Relaxed crystal structures

FeCrO3 (R-3), relaxed in PBE+U:
{"group": "R-3", "cell": {"a": 5.083, "c": 13.763}, "sites": [["Fe", "6c", 0, 0, 0.3606], ["Cr", "6c", 0, 0, 0.1545], ["O", "18f", 0.3078, 0.0069, 0.2477]]}
